Relaxed structures: amorphous SiO2/HfO2 with an oxide layer of 75% Mo and 25% Sm

Each slab has the added oxide between SiO2 below and HfO2 above. Learned potentials melted, quenched and relaxed it. DFT then relaxed only its middle, for up to 12 steps.

A slab (Hf24Mo6O117Si24Sm2), relaxed in r2SCAN:
173
Lattice="10.5 0 0 0 10.5 0 0 0 30" pbc="T T F"
O 6.755 5.609 5.148
O 3.919 6.022 5.138
O 9.316 6.219 5.155
O 10.026 8.776 5.154
O 8.464 3.611 5.322
O 1.366 6.71 5.321
O 8.96 0.891 5.537
Si 8.218 5.173 5.721
Si 10.4 7.28 5.722
O 2.693 2.35 5.835
Si 5.292 5.45 5.821
O 5.055 3.831 5.889
O 0.951 0.298 6.002
Si 9.948 10.167 6.005
Si 8.991 2.382 6.241
Si 2.692 6.386 6.172
O 4.995 1.237 6.529
Si 4.161 2.634 6.506
O 0.071 2.704 6.514
Si 1.38 1.749 6.6
O 3.12 7.67 7.066
O 5.299 9.043 7.14
O 5.401 6.365 7.188
O 2.547 5.173 7.265
O 8.339 5.241 7.34
O 10.437 7.407 7.353
O 9.418 9.768 7.503
O 8.08 2.36 7.595
Si 5.199 0.071 7.655
Si 4.609 7.704 7.723
O 3.86 3.095 8.029
O 1.715 1.569 8.164
O 6.625 0.3 8.363
Si 9.597 8.398 8.353
O 3.906 0.121 8.634
Si 3.162 4.442 8.593
O 8.208 7.57 8.622
Si 7.314 1.682 8.849
Si 8.342 5.941 8.781
Si 2.456 0.537 9.171
O 1.672 9.632 9.209
O 5.016 7.707 9.308
O 6.254 2.773 9.441
O 1.82 4.435 9.513
O 4.434 4.882 9.55
O 9.718 5.477 9.494
O 6.958 5.77 9.668
O 10.175 8.368 9.85
O 8.368 1.186 9.957
O 10.221 2.989 9.998
Si 0.332 4.468 10.144
Si 5.294 3.705 10.386
Si 6.043 6.965 10.351
Si 1.137 8.725 10.428
O 2.498 1.041 10.69
O 2.153 7.47 10.697
Si 9.303 2.054 10.94
O 4.077 2.919 11.07
O 7.154 7.895 11.164
O 6.147 4.249 11.635
O 5.007 6.629 11.583
O 0.438 4.864 11.714
O 10.247 1.147 11.82
Si 3.58 1.567 11.781
O 0.956 9.4 11.848
O 8.36 2.891 11.907
O 4.88 0.577 11.966
Mo 3.36 7.285 12.15
O 8.373 5.401 12.389
O 9.991 7.186 12.549
Si 7.445 4.038 12.569
Mo 8.304 7.933 12.632
Si 10.478 10.344 12.724
Si 9.975 5.542 12.824
O 8.949 9.617 12.787
O 3.59 8.792 12.919
O 3.081 1.606 13.302
O 2.733 6.222 13.279
O 6.045 9.45 13.782
Mo 4.927 0.206 13.862
O 7.596 7.413 14.031
O 0.572 0.088 14.122
O 7.171 3.691 14.072
O 10.285 5.141 14.301
O 5.821 1.493 14.693
Sm 1.872 1.405 15.328
O 3.863 0.011 15.365
O 9.243 1.48 15.523
Hf 7.537 2.625 15.742
O 8.972 9.07 15.84
O 1.14 3.377 16.294
Hf 10.368 4.921 16.325
O 1.583 6.356 16.272
O 8.694 3.981 16.481
Mo 9.565 10.49 16.547
O 0.813 10.408 16.692
O 7.126 0.754 16.902
Hf 5.011 1.058 16.94
O 6.031 3.041 17.006
O 6.613 6.288 17.004
O 9.266 6.643 17.252
O 3.208 1.906 17.386
O 3.879 7.652 17.564
Mo 2.404 6.748 17.77
O 5.169 9.877 18.055
Mo 7.786 6.56 18.168
O 9.149 0.016 18.339
Hf 1.773 3.157 18.276
O 2.877 5.083 18.31
O 0.299 4.7 18.456
O 1.16 7.861 18.511
O 7.105 8.314 18.795
Hf 7.065 0.162 18.923
O 5.496 1.59 18.939
O 0.794 1.643 18.969
Hf 6.468 3.424 19.018
O 8.053 4.832 19.029
O 5.374 5.087 18.974
O 7.991 2.043 19.475
Hf 4.736 8.409 19.532
O 3.218 6.972 20.046
O 3.119 9.56 19.986
O 2.825 3.314 20.058
O 8.731 6.85 20.103
Hf 9.764 1.239 20.178
Sm 3.736 1.251 20.247
Hf 9.853 5.066 20.2
Hf 3.99 4.958 20.271
Hf 1.555 8.387 20.395
O 8.292 10.156 20.572
O 5.754 9.875 20.66
O 10.332 3.2 20.846
O 5.406 3.323 20.826
O 5.839 7.089 20.808
Hf 7.686 8.313 20.831
O 0.476 10.063 20.848
O 0.594 6.568 20.882
O 4.19 1.424 22.465
O 9.441 1.429 22.463
O 4.194 4.925 22.466
O 9.444 4.93 22.465
O 4.196 8.43 22.468
O 9.447 8.422 22.466
O 1.465 1.424 22.659
O 6.715 1.425 22.662
O 1.469 4.925 22.661
O 6.719 4.926 22.66
O 1.474 8.424 22.66
O 6.721 8.423 22.661
Hf 0.351 3.175 22.946
Hf 5.601 3.175 22.949
Hf 0.353 6.675 22.95
Hf 0.354 10.172 22.946
Hf 5.605 6.674 22.95
Hf 5.602 10.173 22.95
Hf 2.936 1.423 24.048
Hf 8.186 1.425 24.047
Hf 2.937 4.922 24.049
Hf 8.188 4.925 24.049
Hf 8.19 8.423 24.05
Hf 2.94 8.423 24.051
O 4.228 3.174 24.418
O 9.478 3.177 24.415
O 4.231 6.672 24.419
O 9.482 6.674 24.421
O 4.231 10.175 24.423
O 9.48 10.176 24.414
O 1.787 3.172 24.476
O 7.038 3.176 24.477
O 1.79 6.674 24.479
O 7.041 6.674 24.478
O 1.789 10.172 24.475
O 7.04 10.173 24.476

A slab (Hf24Mo6O117Si24Sm2), relaxed in r2SCAN:
173
Lattice="10.5 0 0 0 10.5 0 0 0 30" pbc="T T F"
O 10.09 9.16 5.024
O 9.346 1.275 5.108
O 10.116 6.56 5.094
O 9.196 4.045 5.24
O 2.081 8.043 5.334
Si 0.441 7.893 5.606
O 7.469 5.895 5.774
Si 9.2 10.285 5.8
Si 9.087 5.543 5.885
O 4.703 9.292 5.924
O 7.614 9.796 5.896
Si 9.341 2.633 6.029
O 5.853 1.203 6.09
O 4.55 5.86 6.081
Si 3.198 8.731 6.406
Si 6.062 10.117 6.436
Si 6.083 5.442 6.548
O 5.995 3.833 6.551
O 0.166 2.857 6.931
Si 6.465 2.39 7.034
O 8.076 2.392 7.009
O 2.293 9.936 7
O 0.282 7.858 7.247
O 10.027 10.475 7.205
O 1.754 5.787 7.349
Si 3.392 6.002 7.282
O 9.614 5.577 7.462
O 3.493 7.612 7.559
Si 1.002 10.329 7.9
O 6.267 6.156 7.991
Si 0.398 6.431 8.057
O 6.15 9.936 8.052
O 3.85 4.76 8.252
O 1.461 1.271 8.481
Si 0.568 2.601 8.473
O 6.029 2.026 8.551
O 1.5 3.788 9.135
Si 6.347 0.517 9.242
O 9.667 2.606 9.276
O 0.926 9.546 9.39
Si 6.721 6.366 9.496
Si 2.954 4.375 9.557
O 0.227 6.558 9.643
O 7.895 0.616 9.701
O 8.209 5.81 9.719
O 6.654 7.937 9.837
Si 8.981 1.628 10.355
O 3.751 3.292 10.443
O 3.002 5.814 10.39
O 5.685 5.592 10.458
O 5.552 10.238 10.481
Si 9.543 5.985 10.587
O 10.179 0.785 10.952
Si 5.915 8.725 11.048
Si 0.699 10.047 10.951
Si 4.37 6.107 11.267
O 9.972 4.658 11.422
O 8.251 2.43 11.521
O 4.675 7.712 11.544
O 2.03 0.084 11.75
O 10.397 8.905 11.833
Si 4.261 3.36 11.983
O 9.086 6.741 12.022
O 5.786 2.869 12.11
O 7.061 8.858 12.193
O 4.23 4.96 12.446
Si 7.286 3.098 12.595
O 3.378 2.298 12.781
O 7.67 4.656 12.782
Si 9.195 5.229 12.79
Mo 8.803 8.886 12.943
Si 2.293 1.084 13.044
O 8.888 10.481 13.479
O 1.002 1.824 13.566
O 7.57 2.39 14.047
O 9.981 4.977 14.113
O 3.011 0.171 14.21
O 8.758 7.985 14.414
O 5.184 8.827 14.7
O 2.874 4.6 14.914
Sm 0.813 3.52 14.965
O 5.913 3.966 15.202
O 2.609 7.903 15.165
Mo 3.662 9.295 15.304
Mo 6.999 2.363 15.8
Mo 4.365 4.644 15.898
O 0.006 7.233 15.985
O 5.67 1.389 16.091
O 8.425 1.037 16.156
O 0.644 1.552 16.257
O 7.981 6.104 16.561
O 4.335 6.244 16.556
Mo 8.931 7.486 16.79
Sm 1.874 6.487 16.915
O 0.698 4.423 17.092
O 3.763 9.552 17.076
Mo 9.912 0.793 17.156
O 7.486 3.288 17.239
O 3.934 3.636 17.245
O 7.801 8.901 17.175
O 0.13 9.642 17.213
O 9.801 2.075 18.459
O 9.57 7.411 18.581
O 2.083 7.892 18.787
O 5.546 7.996 18.948
O 2.192 2.708 19.036
Hf 0.535 3.925 19.041
O 5.619 5.223 19.034
O 2.244 5.278 18.993
O 5.618 10.492 18.995
O 5.55 2.705 19.116
O 9.09 4.797 19.108
Hf 7.187 9.218 19.145
O 9.124 10.252 19.085
O 2.058 10.408 19.145
Hf 7.204 3.951 19.227
Hf 3.871 9.223 19.188
Hf 0.448 9.127 19.336
Hf 3.881 3.84 19.416
O 7.547 7.656 20.42
Hf 5.629 1.286 20.548
O 7.592 2.42 20.476
Hf 9.178 6.34 20.486
Hf 2.142 6.582 20.547
Hf 5.632 6.615 20.481
Hf 9.213 1.224 20.556
Hf 2.106 1.349 20.562
O 0.31 2.444 20.698
O 0.342 7.676 20.74
O 3.824 7.738 20.685
O 3.86 2.441 20.902
O 0.45 5.154 20.893
O 3.933 10.426 20.932
O 3.894 5.204 20.993
O 7.35 5.187 20.981
O 0.366 10.381 21.009
O 7.341 10.408 20.965
O 2.136 1.062 22.646
O 9.147 1.061 22.648
O 2.131 6.309 22.643
O 5.647 6.306 22.645
O 9.135 6.312 22.646
O 5.647 1.057 22.65
O 2.136 3.786 22.837
O 5.639 3.78 22.834
O 9.137 3.785 22.839
O 2.142 9.036 22.832
O 5.644 9.033 22.838
O 9.143 9.034 22.843
Hf 0.385 4.904 23.127
Hf 3.888 4.899 23.124
Hf 7.388 4.903 23.129
Hf 0.392 10.156 23.13
Hf 3.893 10.152 23.13
Hf 7.395 10.152 23.132
Hf 2.137 2.319 24.228
Hf 5.64 2.318 24.229
Hf 9.139 2.318 24.229
Hf 2.139 7.569 24.223
Hf 5.641 7.566 24.227
Hf 9.141 7.566 24.23
O 0.392 1.028 24.604
O 3.889 1.027 24.597
O 7.396 1.028 24.601
O 0.386 6.278 24.599
O 3.889 6.277 24.589
O 7.39 6.277 24.602
O 0.387 3.47 24.656
O 3.888 3.468 24.654
O 7.385 3.469 24.658
O 0.395 8.719 24.656
O 3.889 8.716 24.655
O 7.389 8.718 24.66

A slab (Hf24Mo6O117Si24Sm2), relaxed in r2SCAN:
173
Lattice="10.5 0 0 0 10.5 0 0 0 31" pbc="T T F"
O 8.869 8.301 5.499
O 10.175 5.834 5.62
O 6.502 7.397 5.746
O 6.655 10.052 5.749
O 0.759 0.532 5.756
O 0.396 3.266 5.802
O 6.299 2.237 5.886
O 8.28 4 5.901
O 0.887 8.255 6.061
Si 7.415 8.677 6.143
Si 10.03 7.358 6.187
Si 9.808 4.388 6.295
O 5.803 4.938 6.298
Si 6.811 3.659 6.492
Si 0.844 1.93 6.607
Si 6.358 0.833 6.73
Si 0.954 9.727 6.742
Si 6.037 6.415 6.941
O 2.39 1.992 7.17
O 4.859 0.7 7.446
O 2.43 9.941 7.41
O 7.738 0.859 7.629
O 4.779 7.23 7.583
O 10.222 1.77 7.807
O 9.678 7.114 7.75
O 7.6 8.695 7.786
O 10.159 9.803 7.764
Si 3.263 0.778 7.881
O 9.866 4.404 7.91
O 6.827 3.411 8.089
O 7.197 6.24 8.1
Si 9.21 0.554 8.276
Si 8.287 7.394 8.518
O 2.878 5.903 8.651
O 4.265 3.652 8.908
O 1.605 3.755 8.895
Si 3.914 7.117 8.926
Si 0.089 4.101 9.328
Si 5.829 3.445 9.38
Si 2.937 4.461 9.379
O 3.196 0.857 9.458
O 3.05 8.355 9.452
O 8.909 0.635 9.845
O 4.982 6.801 10.14
O 8.593 7.478 10.067
O 5.919 2.075 10.234
O 10.364 5.442 10.217
O 10.315 2.886 10.382
O 6.252 4.584 10.436
O 0.601 7.945 10.422
Si 9.947 6.889 10.769
Si 2.12 8.285 10.788
Si 2.997 0.566 11.016
O 2.807 4.659 10.99
Si 5.753 5.888 11.243
Si 8.607 1.104 11.373
O 2.18 9.745 11.422
O 2.095 1.787 11.53
O 4.487 0.374 11.626
Si 5.851 1.269 11.635
O 7.194 0.28 11.659
Si 0.545 2.227 11.71
O 2.662 7.182 11.819
O 7.013 6.496 11.989
O 10.085 0.928 12.052
O 8.164 2.563 12.088
Si 3.079 5.68 12.23
O 9.585 6.846 12.343
O 4.688 5.561 12.437
O 0.6 3.287 12.878
Si 8.106 7.207 12.946
O 5.87 1.834 13.133
O 7.759 8.717 13.184
O 2.382 5.359 13.636
Mo 7.698 2.875 13.966
Sm 6.437 10.162 14.197
O 8.072 6.383 14.4
O 9.158 3.696 14.535
Hf 0.973 4.222 14.531
O 6.391 3.891 14.564
O 4.416 9.096 14.84
O 7.815 1.37 14.863
O 5.454 6.734 14.947
O 2.391 3.409 15.441
Sm 4.253 4.665 15.592
Mo 6.988 6.892 15.795
O 7.257 8.617 15.779
O 0.382 5.316 16.232
O 3.135 6.801 16.217
O 5.248 0.617 16.389
Mo 4.066 8.274 16.359
O 6.456 5.378 16.89
O 9.935 9.789 16.962
O 8.665 6.81 17.063
O 5.558 7.926 17.392
O 3.301 9.497 17.386
Mo 9.821 5.611 17.615
O 4.196 4.105 17.816
O 3.093 1.703 17.906
Mo 4.554 0.741 17.952
O 9.077 4.08 18.17
O 5.864 1.881 18.641
Mo 9.783 10.165 18.592
O 9.901 1.424 18.845
Hf 5.934 4.844 18.759
O 0.189 6.243 18.98
O 8.126 9.709 19.253
O 5.039 9.908 19.257
Hf 2.971 3.438 19.35
O 4.808 6.359 19.367
O 7.309 6.37 19.41
Hf 5.94 7.98 19.498
O 0.542 9.312 19.564
O 2.545 5.308 19.666
Hf 9.228 3.081 19.997
O 0.774 3.506 20.01
O 7.202 3.776 19.975
O 3.944 1.5 20.388
O 4.676 3.905 20.379
Hf 5.93 2.261 20.609
O 7.95 1.588 20.729
Hf 0.872 5.466 20.963
O 4.553 8.158 21.013
Hf 3.941 6.081 21.249
O 7.193 8.209 21.152
Hf 4.091 10.137 21.212
O 2.066 7.197 21.275
Hf 7.842 10.129 21.302
Hf 7.87 6.241 21.37
O 9.849 7.113 21.352
O 9.345 4.615 21.488
Hf 0.705 8.609 21.505
O 5.937 0.231 21.816
O 5.991 5.546 21.877
O 2.285 9.929 21.901
O 9.642 9.959 21.941
O 2.488 4.78 22.012
O 0.707 1.034 23.556
O 4.21 1.03 23.555
O 7.715 1.033 23.559
O 0.71 6.285 23.568
O 4.212 6.28 23.564
O 7.718 6.282 23.564
O 4.215 9.003 23.75
O 0.714 3.758 23.764
O 4.21 3.753 23.753
O 7.715 3.756 23.758
O 0.714 9.005 23.756
O 7.718 9.005 23.753
Hf 5.963 4.871 24.045
Hf 2.465 10.12 24.035
Hf 5.966 10.12 24.039
Hf 9.466 10.124 24.042
Hf 2.463 4.872 24.051
Hf 9.464 4.874 24.052
Hf 0.712 2.282 25.146
Hf 4.211 2.282 25.141
Hf 7.713 2.285 25.145
Hf 4.216 7.536 25.145
Hf 7.717 7.536 25.146
Hf 0.715 7.538 25.151
O 2.46 0.989 25.506
O 5.962 0.989 25.512
O 9.462 0.992 25.516
O 2.465 6.243 25.522
O 5.968 6.24 25.516
O 9.464 6.244 25.526
O 2.464 3.431 25.578
O 5.959 3.431 25.568
O 9.462 3.433 25.578
O 2.468 8.685 25.569
O 5.966 8.683 25.567
O 9.466 8.688 25.573

A slab (Hf24Mo6O117Si24Sm2), relaxed in r2SCAN:
173
Lattice="10.5 0 0 0 10.5 0 0 0 30" pbc="T T F"
O 4.819 0.511 5.026
O 2.461 5.691 5.189
O 5.513 8.206 5.178
O 7.657 6.452 5.331
O 1.726 8.403 5.293
O 7.354 10.024 5.294
O 10.147 10.12 5.266
O 2.208 0.648 5.354
O 3.628 3.132 5.38
O 5.112 5.533 5.367
O 10.402 6.494 5.56
Si 5.764 9.775 5.621
Si 3.611 1.467 5.702
Si 3.704 4.766 5.792
Si 6.106 6.777 5.77
Si 1.471 6.856 5.827
Si 1.202 9.896 5.772
Si 8.765 9.824 6.111
Si 8.962 6.721 6.302
O 8.879 8.307 6.707
O 5.441 9.821 7.228
O 8.666 0.412 7.3
O 3.866 1.414 7.303
O 8.414 3.063 7.448
O 3.632 4.993 7.413
O 1.766 6.825 7.436
O 6.324 6.992 7.375
O 1.096 9.805 7.377
O 8.94 5.704 7.581
Si 5.03 0.634 8.12
Si 7.987 1.631 8.097
O 6.371 1.542 8.17
Si 3.048 6.274 8.258
Si 8.961 4.293 8.378
O 4.09 7.516 8.456
O 0.04 3.918 8.739
Si 5.656 7.245 8.821
Si 0.757 9.714 8.942
O 4.356 0.249 9.52
O 0.675 0.737 9.545
O 9.817 9.144 9.548
O 8.575 1.531 9.601
O 7.877 4.328 9.582
O 2.719 5.749 9.692
O 5.815 5.917 9.707
O 6.28 8.447 9.707
O 1.857 8.787 9.695
O 2.367 3.114 10.009
O 5.183 3.494 10.111
Si 0.854 3.736 10.182
Si 9.941 1.349 10.415
Si 6.438 4.569 10.359
Si 3.776 3.217 10.885
Si 4.294 0.232 11.141
O 10.439 2.716 11.067
O 0.918 5.035 11.18
Si 9.58 9.252 11.168
Si 2.423 5.662 11.259
Si 2.002 8.623 11.316
Si 6.475 8.703 11.318
O 3.986 1.763 11.624
O 8.117 8.76 11.558
O 5.752 10.162 11.611
O 9.547 0.359 11.668
O 3.084 9.771 11.705
O 2.51 7.164 11.843
O 3.448 4.532 11.855
O 6.792 4.613 11.902
O 0.453 8.732 11.882
O 5.91 7.588 12.277
Sm 6.616 6.004 13.581
O 8.625 7.303 13.907
Sm 8.835 1.162 14.091
O 6.442 1.677 14.073
O 0.591 1.863 14.246
O 4.657 9.918 14.312
O 4.821 4.66 14.44
O 3.606 2.005 14.522
O 10.014 9.724 14.745
O 7.436 9.831 14.701
Mo 5.051 1.034 14.908
O 10.315 4.652 15.001
Mo 8.677 8.618 15.04
O 5.978 7.254 15.466
Mo 1.697 1.758 15.602
O 2.2 0.139 15.663
O 8.671 2.61 15.789
O 7.81 5.409 15.815
Mo 4.235 4.075 15.962
O 2.483 3.633 16.078
Hf 4.764 8.636 16.097
Mo 9.202 4.288 16.213
O 5.172 2.602 16.495
O 5.253 0.154 16.596
O 3.173 7.689 16.672
O 8.559 8.044 16.756
O 0.563 1.891 16.989
O 4.717 5.304 17.095
Hf 6.742 6.469 17.37
O 0.708 7.763 17.536
O 10.022 4.69 17.762
O 5.795 8.329 17.754
Si 2.252 7.73 18.022
O 2.914 1.198 18.104
O 7.007 4.707 18.23
Hf 4.839 1.273 18.345
O 6.948 1.829 18.542
Hf 9.672 8.43 18.604
Hf 1.082 1.332 18.948
O 2.811 8.953 18.932
O 0.178 10.081 18.94
O 2.369 6.392 19.027
O 7.819 7.174 19.018
O 7.964 9.809 19.299
O 1.562 3.318 19.368
O 5.285 6.484 19.519
O 4.588 2.882 19.559
Hf 0.592 5.146 19.558
Mo 7.999 1.08 19.748
O 9.593 1.833 19.729
O 5.046 10.355 19.718
Hf 5.854 4.557 19.817
Hf 6.129 8.47 19.817
O 10.211 7.13 19.985
O 9.644 4.747 20.691
Hf 2.988 3.237 20.839
Hf 3.189 9.723 20.772
O 2.248 1.177 20.875
Hf 8.514 6.372 20.929
Hf 3.449 6.601 20.867
O 4.587 8.289 21.14
O 7.163 1.318 21.238
O 4.292 4.768 21.151
O 7.092 4.919 21.25
O 1.862 4.959 21.25
O 7.307 8.072 21.345
O 2.059 8.187 21.335
O 3.157 3.007 22.954
O 8.41 3.007 22.972
O 3.153 6.505 22.953
O 8.405 6.511 22.971
O 3.159 10.02 22.955
O 8.414 10.017 22.972
O 0.628 3.007 23.158
O 5.884 3.009 23.164
O 0.625 6.506 23.155
O 5.88 6.511 23.158
O 0.631 10.009 23.16
O 5.885 10.012 23.163
Hf 1.745 1.259 23.44
Hf 1.741 4.757 23.438
Hf 1.74 8.258 23.436
Hf 6.999 1.26 23.457
Hf 6.995 4.76 23.454
Hf 6.995 8.26 23.455
Hf 4.404 3.008 24.545
Hf 4.403 6.508 24.542
Hf 4.407 10.012 24.543
Hf 9.662 3.005 24.555
Hf 9.659 6.505 24.554
Hf 9.664 10.007 24.555
O 3.114 1.264 24.916
O 8.368 1.259 24.933
O 3.11 4.76 24.911
O 8.364 4.758 24.928
O 3.111 8.261 24.905
O 8.365 8.26 24.928
O 0.311 1.256 24.975
O 5.554 1.259 24.977
O 0.307 4.756 24.972
O 5.55 4.762 24.972
O 0.307 8.253 24.97
O 5.55 8.259 24.973

A slab (Hf24Mo6O117Si24Sm2), relaxed in r2SCAN:
173
Lattice="10.5 0 0 0 10.5 0 0 0 30" pbc="T T F"
O 3.032 5.545 5.003
O 1.016 7.548 5.037
O 3.666 2.724 5.08
O 10.329 9.98 5.228
O 8.821 7.913 5.304
O 6.169 8.656 5.428
O 4.324 0.111 5.464
O 1.853 0.997 5.611
O 9.912 2.078 5.724
O 6.963 6.157 5.668
Si 2.386 6.914 5.685
O 3.54 8.05 5.666
Si 10.304 8.427 5.706
Si 3.625 4.202 5.769
Si 3.38 1.358 5.931
Si 0.332 0.782 6.047
Si 7.364 7.682 5.972
Si 4.714 9.126 6.009
O 5.187 4.408 6.137
O 7.902 3.769 6.156
O 10.488 4.592 6.448
Si 6.7 4.818 6.514
Si 9.413 3.357 6.592
O 2.556 3.998 6.993
O 1.871 6.428 7.169
O 10.494 8.426 7.337
Si 1.29 4.928 7.405
O 3.558 1.579 7.538
O 7.48 7.823 7.571
O 4.841 9.188 7.61
O 0.295 0.471 7.65
O 6.757 5.049 8.125
O 9.469 2.91 8.152
Si 10.331 9.633 8.426
O 4.744 6.606 8.617
O 4.723 3.605 8.752
O 8.745 9.627 8.815
O 2.606 9.875 8.791
Si 3.073 0.896 8.948
O 0.734 4.729 8.899
Si 4.985 8.23 8.938
Si 5.443 5.163 9.019
Si 7.822 8.336 9.049
Si 9.97 3.833 9.413
O 6.373 8.703 9.665
O 4.436 1.125 9.828
O 1.961 1.598 9.932
O 0.452 9.372 9.888
O 6.804 2.207 9.993
Si 5.198 2.543 9.953
O 8.72 4.618 10.016
O 8.332 7.107 9.966
O 4.072 8.546 10.232
O 6.188 5.405 10.448
O 1.839 7.064 10.386
Mo 2.128 8.724 10.408
O 0.028 3.054 10.685
Si 7.79 5.738 10.665
O 8.674 0.332 11.216
Si 7.385 1.336 11.252
Si 1.239 2.188 11.259
O 4.833 3.294 11.357
O 6.154 0.721 12.035
O 2.439 9.291 12.024
O 2.322 3.053 12.111
O 0.452 1.213 12.308
O 8.287 2.367 12.284
O 7.876 5.725 12.299
O 8.459 8.295 12.332
Sm 4.865 9.457 12.383
Si 3.76 3.607 12.534
Si 9.36 1.007 12.582
O 5.552 7.243 12.661
O 3.804 5.175 12.937
Mo 7.567 7.366 13.398
Si 4.825 6.208 13.711
O 4.488 2.848 13.797
Sm 6.918 3.481 13.763
O 4.081 0.152 14.037
O 8.916 0.471 14.002
O 6.641 8.904 14.175
O 6.088 5.456 14.355
Si 4.673 1.444 14.693
O 4.038 7.107 14.826
O 8.621 7.15 14.771
O 6.285 1.493 14.937
O 1.475 3.161 14.923
Hf 7.434 10.271 15.374
O 8.218 3.563 15.497
O 3.905 1.839 16.088
O 9.03 9.26 16.221
Mo 2.208 2.56 16.325
Mo 3.754 7.608 16.653
O 7.843 5.97 16.776
O 2.996 9.22 16.854
O 1.396 1.151 17.012
Mo 8.911 7.622 16.954
O 6.479 9.768 16.975
Mo 8.065 4.235 17.136
O 2.691 6.477 17.283
O 10.461 7.116 17.331
O 2.49 3.793 17.547
O 6.54 3.581 17.72
O 9.673 3.729 17.726
O 5.133 7.576 17.721
Hf 2.618 0.062 18.414
O 8.106 7.895 18.501
Hf 6.347 9.149 18.953
O 4.515 10.179 19.205
O 7.754 10.407 19.291
O 4.58 4.986 19.435
O 8.071 5.064 19.387
O 1.257 9.742 19.371
O 2.123 1.766 19.602
O 8.043 2.568 19.637
Hf 2.929 3.744 19.615
O 1.049 4.729 19.617
O 4.537 2.465 19.751
Hf 9.734 3.709 19.834
Hf 6.283 3.566 19.927
O 6.258 7.428 20.412
O 2.815 7.196 20.691
O 9.882 7.247 20.691
O 10.131 2.029 20.801
Hf 0.968 0.5 20.948
Hf 8.129 0.932 20.91
Hf 4.578 6.31 20.93
Hf 8.1 6.41 20.881
Hf 4.738 0.791 20.994
Hf 1.074 6.258 20.97
O 6.367 2.095 21.332
O 2.88 4.684 21.44
O 6.337 4.964 21.432
O 6.282 10.06 21.369
O 9.685 4.858 21.474
O 9.736 10.117 21.479
O 2.892 10.426 21.493
O 1.066 0.81 23.076
O 4.573 0.812 23.071
O 8.076 0.806 23.08
O 1.062 6.058 23.076
O 4.572 6.057 23.072
O 8.068 6.056 23.076
O 1.066 3.533 23.265
O 4.569 3.536 23.265
O 8.067 3.529 23.265
O 1.071 8.785 23.267
O 4.574 8.787 23.256
O 8.076 8.782 23.267
Hf 2.817 4.653 23.558
Hf 6.32 4.654 23.559
Hf 9.816 4.652 23.558
Hf 2.824 9.905 23.554
Hf 6.327 9.905 23.554
Hf 9.823 9.905 23.565
Hf 4.57 7.322 24.649
Hf 1.069 2.069 24.657
Hf 4.571 2.07 24.654
Hf 8.069 2.068 24.66
Hf 1.067 7.319 24.657
Hf 8.069 7.317 24.658
O 2.825 0.781 25.022
O 6.321 0.781 25.023
O 9.824 0.78 25.037
O 2.818 6.033 25.022
O 6.321 6.031 25.028
O 9.818 6.028 25.028
O 2.818 3.221 25.085
O 6.318 3.222 25.089
O 9.817 3.22 25.085
O 2.824 8.472 25.079
O 6.318 8.473 25.08
O 9.82 8.47 25.093
